Relaxed point defects in AsP2B3 (Cc)

Each is one defect in a periodic cell, named by the atoms that it adds and removes. Nearby atoms may have rearranged, and its site needn't be the most stable one. Unless it was free, the lattice is the bulk crystal's, which may come from another functional.

B in place of one P atom (As12B37P23, charge -1, atomic moments summing to 0.7 μB), loosely relaxed in r2SCAN:
72
Lattice="0 -9.795 0 -6.5985 -4.8975 -5.3335 3.7643 0 -10.6595" pbc="T T T"
As -0.972 -10.622 -13.37
P -3.759 -9 -13.351
P -0.949 -7.328 -13.328
P -0.94 -4.088 -13.329
B -1.924 -12.31 -12.65
B -1.913 -8.912 -12.71
B 0.917 -4.026 -12.709
B 0.991 -10.61 -12.645
B 0.91 -7.414 -12.637
B -1.824 -5.708 -12.638
P -1.886 -12.275 -10.673
P 0.943 -10.619 -10.667
As -1.885 -8.97 -10.667
As 3.75 -8.946 -10.664
P 0.965 -7.37 -10.66
P -1.88 -5.713 -10.664
As 0.988 -4.104 -10.664
B -0.022 -5.788 -10.051
B 2.8 -0.889 -10.051
B -2.854 -10.682 -10.048
B 0.071 -8.983 -9.973
B -2.86 -7.278 -9.976
B 2.848 -7.152 -10.026
B 2.98 -4.193 -9.986
B -2.767 -4.089 -9.974
B -0.02 -2.395 -9.98
As -2.837 -10.625 -8.001
P -5.665 -9.018 -7.97
P 0.004 -8.988 -8
P -2.836 -7.33 -7.997
P 2.824 -7.317 -8.034
As -0.001 -5.731 -8.002
P -2.829 -4.088 -7.999
P -0.003 -2.437 -8.001
As 2.82 -0.832 -8.004
B -3.804 -8.907 -7.38
B 1.861 -8.901 -7.391
B -0.974 -4.016 -7.382
B -3.814 -12.314 -7.313
B -0.881 -10.608 -7.309
B -0.977 -7.416 -7.309
B -3.71 -5.707 -7.305
B 1.953 -5.711 -7.303
B 1.857 -2.528 -7.312
P -3.829 -12.238 -5.34
P -0.948 -10.61 -5.333
As -3.801 -8.982 -5.333
As 1.877 -8.967 -5.34
P -6.596 -7.41 -5.331
P -0.955 -7.371 -5.33
P -3.767 -5.706 -5.329
P 1.882 -5.715 -5.331
As -0.958 -4.07 -5.333
P 1.877 -2.48 -5.329
B -4.884 -10.641 -4.766
B -1.914 -5.781 -4.705
B 0.913 -0.888 -4.718
B -1.833 -8.987 -4.643
B -4.741 -7.269 -4.649
B 0.905 -7.278 -4.634
B -4.659 -4.078 -4.647
B 1.001 -4.092 -4.62
B -1.944 -2.37 -4.648
P -1.885 -8.99 -2.669
P -1.895 -2.435 -2.667
As 0.935 -0.837 -2.668
P 0.919 -7.314 -2.648
As -1.854 -5.736 -2.646
B -0.027 -8.914 -2.05
B -0.029 -2.527 -1.976
B 0.078 -5.722 -1.824
B -0.03 -5.754 -0.032

B in place of one As atom (As11B37P24, charge -1, atomic moments summing to 0.7 μB), loosely relaxed in r2SCAN:
72
Lattice="0 -9.795 0 -6.5985 -4.8975 -5.3335 3.7643 0 -10.6595" pbc="T T T"
P -3.755 -12.251 -13.371
P -0.974 -4.088 -13.366
As -0.948 -10.626 -13.332
P -3.771 -8.987 -13.335
P -0.952 -7.325 -13.33
B -1.914 -8.91 -12.715
B 0.891 -4.014 -12.73
B -1.917 -12.315 -12.637
B 1.004 -10.602 -12.633
B 0.909 -7.424 -12.64
B -1.83 -5.704 -12.64
P -1.881 -12.262 -10.663
P -4.712 -10.619 -10.664
P 0.995 -10.593 -10.664
As -1.884 -8.968 -10.667
P 0.997 -7.408 -10.67
P -1.868 -5.719 -10.669
As 0.938 -4.073 -10.675
B 0.003 -5.8 -10.053
B 2.912 -0.703 -10.127
B -2.855 -10.678 -10.045
B 0.075 -8.99 -9.977
B 2.918 -7.417 -10.038
B -2.859 -7.275 -9.977
B -2.756 -4.088 -9.969
B 2.891 -4.081 -9.977
B -0.01 -2.365 -9.98
As 2.836 -0.814 -8.054
As -2.838 -10.627 -7.997
P -5.654 -8.984 -8.001
P 0.007 -8.986 -8
P -2.841 -7.322 -7.996
As 0.002 -5.733 -8.007
P -2.832 -4.088 -7.996
P 0 -2.428 -8.002
B -3.799 -8.907 -7.379
B 1.866 -8.914 -7.385
B -0.972 -4.013 -7.387
B -3.817 -12.31 -7.306
B -0.881 -10.604 -7.305
B -0.979 -7.415 -7.31
B -3.726 -5.705 -7.303
B 1.959 -5.723 -7.319
B 1.862 -2.503 -7.321
P -3.831 -12.288 -5.332
P -6.589 -10.642 -5.341
P -0.953 -10.61 -5.329
As -3.77 -8.962 -5.328
As 1.876 -8.97 -5.337
P -0.966 -7.363 -5.329
P -3.837 -5.675 -5.337
As -0.958 -4.068 -5.338
P 1.877 -2.462 -5.333
B -4.738 -10.667 -4.721
B -4.751 -7.269 -4.652
B -1.952 -5.764 -4.72
B -4.858 -4.058 -4.69
B 0.903 -0.878 -4.697
B -1.816 -8.981 -4.619
B 0.897 -7.282 -4.62
B 1.007 -4.087 -4.645
B -1.945 -2.385 -4.648
As -1.895 -5.728 -2.673
P -1.897 -2.432 -2.671
P -1.852 -8.99 -2.633
P 0.91 -7.356 -2.624
As 0.909 -0.801 -2.634
B 0.067 -5.704 -1.977
B -0.03 -2.514 -1.979
B -0.044 -8.902 -1.826
B -0.025 -9.01 -0.044
P -0.009 -2.438 -0.006

B in place of one As atom (As23B73P48, charge -2), relaxed in r2SCAN:
144
Lattice="10.3628 4.8975 -5.3261 4.7164 4.8975 10.6633 7.5359 -9.795 -5.3273" pbc="T T T"
P 14.143 -4.085 -7.993
P 16.968 -2.456 -8.039
As 14.137 -0.833 -7.999
B 15.996 -4.015 -7.379
B 13.252 -5.703 -7.297
B 13.158 -2.52 -7.304
P 10.307 -7.4 -5.319
P 13.181 -5.717 -5.324
As 10.355 -4.072 -5.328
As 16.013 -4.071 -5.336
P 13.184 -2.468 -5.324
P 18.838 -2.468 -5.327
P 10.365 -0.799 -5.323
P 16.023 -0.819 -5.332
As 13.183 0.837 -5.33
P 10.351 2.494 -5.325
B 9.501 4.21 -4.792
B 9.386 -5.786 -4.717
B 12.218 -0.88 -4.711
B 17.871 -0.884 -4.706
B 12.308 -4.086 -4.631
B 9.388 -2.373 -4.637
B 15.041 -2.381 -4.636
B 9.493 0.844 -4.639
B 15.136 0.807 -4.634
B 12.208 2.528 -4.646
As 9.415 -5.734 -2.668
P 6.6 -4.093 -2.661
P 12.251 -4.086 -2.656
P 9.418 -2.429 -2.657
P 15.071 -2.43 -2.656
As 6.592 -0.83 -2.666
As 12.246 -0.827 -2.662
As 17.909 -0.828 -2.66
P 9.425 0.825 -2.665
P 15.079 0.813 -2.657
P 6.597 2.474 -2.666
P 12.239 2.478 -2.665
As 9.434 4.094 -2.727
B 5.622 0.89 -2.052
B 8.439 -7.425 -1.976
B 5.73 -5.731 -1.985
B 11.366 -5.708 -1.96
B 8.453 -4.016 -2.041
B 14.102 -4.012 -2.038
B 5.617 -2.524 -1.976
B 11.273 -2.517 -1.964
B 16.928 -2.514 -1.967
B 8.545 -0.804 -1.968
B 14.196 -0.812 -1.957
B 19.855 -0.8 -1.954
B 11.277 0.891 -2.046
B 16.93 0.884 -2.042
B 8.457 2.403 -1.989
B 14.095 2.382 -1.974
B 11.361 4.098 -1.971
P 11.314 -5.708 0.017
As 8.487 -4.067 0.011
As 14.131 -4.069 0.012
P 5.639 -2.463 0.003
P 11.306 -2.473 0.019
P 16.969 -2.463 0.011
P 2.78 -0.776 0.004
P 8.483 -0.812 0.007
P 14.136 -0.822 0.021
P 19.849 -0.787 0.015
As 5.641 0.831 -0.004
As 11.305 0.829 0.001
As 16.968 0.828 0.005
P 8.476 2.435 -0.007
P 14.13 2.429 0.007
P 11.309 4.085 -0.001
P 16.975 4.08 0.009
As 14.127 5.728 -0.011
B 4.651 -0.876 0.608
B 10.335 -0.885 0.626
B 15.991 -0.882 0.625
B 1.732 0.815 0.62
B 7.502 4.014 0.617
B 13.16 4.015 0.619
B 10.439 -4.086 0.734
B 7.499 -2.377 0.695
B 13.156 -2.387 0.727
B 7.599 0.817 0.694
B 13.257 0.81 0.704
B 18.918 0.812 0.695
B 4.648 2.513 0.685
B 10.33 2.522 0.692
B 15.988 2.517 0.694
B 10.428 5.709 0.699
B 13.157 7.417 0.698
P 1.857 0.814 2.614
P 10.411 -4.082 2.721
P 13.167 -2.465 2.721
P 7.538 -2.429 2.673
As 4.703 -0.823 2.655
As 10.369 -0.836 2.674
As 16.015 -0.836 2.672
P 7.542 0.814 2.67
P 13.195 0.807 2.677
P 4.698 2.465 2.664
P 10.361 2.467 2.67
P 16.016 2.468 2.674
As 7.534 4.067 2.664
As 13.191 4.07 2.667
P 10.37 5.712 2.671
P 16.022 5.717 2.675
P 13.195 7.374 2.676
B 3.711 0.885 3.262
B 9.396 0.882 3.285
B 15.05 0.885 3.287
B 12.224 5.788 3.285
B 17.878 5.778 3.285
B 9.391 -2.527 3.367
B 15.034 -2.516 3.369
B 6.657 -0.811 3.362
B 12.323 -0.816 3.375
B 6.556 2.379 3.361
B 12.219 2.379 3.36
B 9.488 4.088 3.366
B 15.144 4.091 3.366
B 15.053 7.286 3.365
B 12.218 -4.009 3.521
B 12.25 -4.064 5.326
P 9.476 -2.492 5.34
P 12.249 -0.874 5.343
As 9.429 0.821 5.332
P 6.59 2.433 5.343
P 12.248 2.417 5.339
P 9.43 4.084 5.339
As 12.255 5.735 5.333
B 11.384 -2.564 5.949
B 8.474 -0.906 5.942
B 11.284 4.012 5.949
B 5.72 0.808 6.026
B 11.384 0.782 6.027
B 8.451 2.514 6.025
B 5.625 4.018 5.977
B 8.552 5.713 6.034
B 11.3 7.439 6.019
P 8.475 2.472 8.003
As 5.633 4.108 8.038
P 8.481 5.711 8.008
B 7.595 4.085 8.698

B in place of one P atom (As24B73P47, charge -2), relaxed in r2SCAN:
144
Lattice="10.3628 4.8975 -5.3261 4.7164 4.8975 10.6633 7.5359 -9.795 -5.3273" pbc="T T T"
P 14.14 -4.08 -7.992
P 16.961 -2.412 -8.03
As 14.137 -0.83 -8.001
B 15.995 -3.995 -7.384
B 13.253 -5.703 -7.297
B 13.156 -2.514 -7.304
P 10.323 -7.337 -5.32
P 13.186 -5.709 -5.323
As 10.328 -4.104 -5.324
As 16.016 -4.067 -5.337
P 13.18 -2.473 -5.324
P 18.839 -2.467 -5.331
P 10.361 -0.822 -5.322
P 16.021 -0.814 -5.329
As 13.187 0.828 -5.331
P 10.357 2.434 -5.325
B 9.236 -5.785 -4.769
B 12.215 -0.885 -4.712
B 17.872 -0.883 -4.71
B 9.401 4.03 -4.72
B 12.295 -4.086 -4.635
B 9.384 -2.39 -4.645
B 15.04 -2.378 -4.638
B 9.487 0.811 -4.632
B 15.139 0.81 -4.63
B 12.214 2.52 -4.637
As 9.405 -5.728 -2.714
P 6.607 -4.099 -2.702
P 12.247 -4.087 -2.661
P 9.416 -2.437 -2.665
P 15.07 -2.43 -2.659
As 6.594 -0.837 -2.671
As 12.246 -0.83 -2.664
As 17.903 -0.829 -2.665
P 9.426 0.811 -2.658
P 15.081 0.813 -2.657
P 6.59 2.469 -2.661
P 12.244 2.469 -2.658
As 9.42 4.076 -2.672
B 8.447 -4.022 -2.053
B 5.624 0.881 -2.05
B 8.442 -7.405 -1.98
B 5.726 -5.706 -1.973
B 11.354 -5.707 -1.971
B 14.1 -4.014 -2.043
B 5.627 -2.534 -1.983
B 11.27 -2.519 -1.968
B 16.927 -2.518 -1.969
B 8.545 -0.815 -1.965
B 14.197 -0.81 -1.96
B 19.855 -0.805 -1.963
B 11.278 0.885 -2.04
B 16.933 0.888 -2.043
B 8.448 2.383 -1.974
B 14.101 2.381 -1.967
B 11.371 4.091 -1.966
P 11.31 -5.709 0.001
As 8.481 -4.068 -0.009
As 14.131 -4.064 0.006
P 5.651 -2.47 -0.003
P 11.304 -2.466 0.013
P 16.958 -2.469 0.01
P 2.826 -0.808 0.003
P 8.488 -0.814 0.009
P 14.137 -0.814 0.016
P 19.797 -0.807 0.011
As 5.646 0.835 -0.002
As 11.308 0.824 0.01
As 16.969 0.831 0.004
P 8.476 2.429 0.005
P 14.13 2.424 0.014
P 11.311 4.082 0.008
P 16.972 4.083 0.011
As 14.132 5.726 0.002
B 4.68 -0.885 0.613
B 10.334 -0.885 0.639
B 15.992 -0.882 0.625
B 7.506 4.015 0.616
B 13.163 4.012 0.624
B 10.428 -4.086 0.703
B 7.505 -2.38 0.692
B 13.158 -2.377 0.715
B 1.942 0.818 0.687
B 7.6 0.81 0.699
B 13.257 0.808 0.722
B 18.925 0.83 0.697
B 4.658 2.523 0.686
B 10.332 2.517 0.699
B 15.988 2.52 0.697
B 10.43 5.711 0.698
B 13.157 7.418 0.692
P 10.375 -4.076 2.676
P 7.544 -2.428 2.67
P 13.173 -2.399 2.703
As 4.713 -0.828 2.661
As 10.405 -0.828 2.696
As 16.013 -0.828 2.674
P 1.886 0.82 2.662
P 7.55 0.812 2.673
P 13.183 0.781 2.704
P 4.703 2.472 2.665
P 10.365 2.459 2.678
P 16.014 2.463 2.676
As 7.538 4.067 2.664
As 13.188 4.059 2.673
P 10.371 5.708 2.671
P 16.024 5.71 2.675
P 13.189 7.366 2.671
B 12.227 -4.005 3.294
B 3.738 0.886 3.281
B 9.398 0.875 3.292
B 15.042 0.888 3.294
B 12.224 5.781 3.286
B 17.877 5.779 3.286
B 9.396 -2.506 3.364
B 15.036 -2.519 3.366
B 6.663 -0.81 3.363
B 6.561 2.377 3.357
B 12.222 2.369 3.368
B 9.491 4.083 3.365
B 15.142 4.086 3.367
B 15.046 7.279 3.36
B 12.322 -0.811 3.523
As 12.238 -4.017 5.341
P 9.465 -2.45 5.341
B 12.257 -0.813 5.339
As 9.469 0.817 5.339
P 6.599 2.428 5.336
P 12.24 2.38 5.347
P 9.432 4.076 5.339
As 12.25 5.719 5.333
B 8.461 -0.88 5.941
B 5.626 4.012 5.949
B 11.289 3.993 5.945
B 11.349 -2.243 5.974
B 11.451 0.681 5.981
B 5.721 0.81 6.027
B 8.458 2.504 6.017
B 8.55 5.705 6.03
B 11.281 7.418 6.023
P 8.484 2.465 7.997
As 5.653 4.077 7.998
P 8.485 5.714 8.004
B 7.608 4.085 8.693
